Relaxed structures: Pnna GeAsSe(001) on P42/nmc HfO2(001)

1 cell of GeAsSe(001) on 4 of HfO2(001), with [100] along [110]; the film is strained by −1.0% and −1.1% in the plane and +1.2% along its normal. The learned potential PET-MAD placed the film on the substrate, for up to three pairs of terminations. DFT then relaxed up to 6 Å on each side of the interface, with the rest of the substrate held and the rest of the film rigid, and the same atoms of each slab alone.

The strained slab of Pnna GeAsSe(001) alone (16 As, 16 Ge and 16 Se atoms), relaxed in r2SCAN+rVV10:
48
Lattice="3.5642 3.5642 0 -7.1284 7.1284 0 0 0 34.56" pbc="T T F"
Se 1.83 4.025 6.585
Se -5.332 6.659 6.585
As -1.765 4.113 6.849
As -1.739 6.57 6.849
Ge -7.098 7.125 8.066
Ge 0.18 3.715 8.264
Ge -3.684 6.969 8.265
Ge -3.534 3.56 8.468
As 0.581 1.77 9.685
As -4.085 8.915 9.684
Se -4.011 5.324 9.946
Se 0.508 5.359 9.945
Se -1.293 3.605 12.618
Se -2.217 7.077 12.616
As 2.359 3.568 12.831
As -5.861 7.116 12.825
Ge -1.752 5.343 14.132
Ge -1.602 1.933 14.28
Ge -1.905 8.751 14.276
Ge -5.315 8.904 14.434
As -3.542 4.801 15.734
As 0.037 5.889 15.735
Se 0.068 2.227 15.946
Se -3.569 8.462 15.949
Se 1.85 4.015 18.611
Se -5.351 6.68 18.615
As -1.744 4.105 18.821
As -1.762 6.584 18.828
Ge -7.1 7.121 20.124
Ge 0.18 3.717 20.277
Ge -3.686 6.96 20.29
Ge -3.532 3.557 20.426
As 0.574 1.785 21.728
As -4.083 8.897 21.731
Se -3.996 5.288 21.947
Se 0.488 5.385 21.942
Se -1.267 3.587 24.611
Se -2.24 7.093 24.609
As 2.356 3.56 24.879
As -5.867 7.121 24.877
Ge -1.753 5.343 26.096
Ge -1.595 1.946 26.297
Ge -1.916 8.737 26.295
Ge -5.32 8.904 26.485
As -3.526 4.79 27.713
As 0.02 5.896 27.716
Se 0.055 2.234 27.981
Se -3.566 8.445 27.98
